Relaxed structures: W(110) on W2C(111) (ζ-Fe2N structure)

The metal film is strained to fit the substrate, and the learned potential PET-MAD placed it. DFT then relaxed the substrate's upper half and the film's two nearest planes, with the rest of the film rigid.

The substrate's slab alone (12 C and 24 W atoms), relaxed in r2SCAN+rVV10:
36
Lattice="7.0126 0 0 -3.1639 6.9967 0 0 0 27.6086" pbc="T T F"
C 0.563 4.571 5.5
C 2.204 1.266 5.622
W 0.336 6.705 5.623
W 2.642 4.711 5.773
W -1.429 4.457 6.158
C 5.733 2.38 6.342
C 4.114 6.001 6.308
W 0.819 2.601 6.373
W 3.662 2.369 6.717
W 5.795 0.372 6.924
W 1.677 0.063 7.44
W 0.806 5.139 7.73
W 3.631 4.931 8.267
W -1.153 3.022 8.517
C 3.779 2.855 8.732
C 2.195 6.405 8.719
W 1.697 2.727 8.983
W 3.946 0.824 9.302
C 1.859 0.703 9.532
C 0.277 4.201 9.532
W -0.23 0.566 9.736
W -1.18 5.63 10.059
W 1.764 5.296 10.5
W 3.969 3.547 10.735
W -0.263 3.202 11.274
W 2.014 1.276 11.577
C -0.085 1.091 11.738
W 4.802 0.985 11.976
W 3.929 6.009 12.229
W -0.288 5.758 12.557
C 1.822 6.027 12.636
C 3.405 2.401 12.687
W 1.973 3.947 12.847
W 4.881 3.691 13.255
C -0.036 3.896 13.539
W 0.08 1.892 13.555

The strained film alone (28 W atoms), relaxed in r2SCAN+rVV10:
28
Lattice="7.0126 0 0 -3.1639 6.9967 0 0 0 27.6086" pbc="T T F"
W 4.824 0.366 15.83
W 0.365 1.365 15.83
W 2.918 2.365 15.83
W 5.472 3.365 15.83
W 1.013 4.364 15.83
W 3.566 5.364 15.83
W -0.893 6.363 15.83
W 2.594 0.865 17.995
W 5.148 1.865 17.995
W 0.689 2.864 17.995
W 3.242 3.864 17.995
W -1.217 4.863 17.995
W 1.336 5.863 17.995
W 3.89 6.862 17.995
W 4.824 0.366 20.248
W 0.365 1.365 20.248
W 2.918 2.365 20.248
W 5.472 3.364 20.248
W 1.013 4.364 20.248
W 3.566 5.363 20.248
W -0.893 6.363 20.248
W 2.594 0.865 22.483
W 5.148 1.865 22.483
W 0.689 2.865 22.483
W 3.242 3.864 22.483
W -1.217 4.864 22.483
W 1.336 5.863 22.483
W 3.89 6.863 22.483
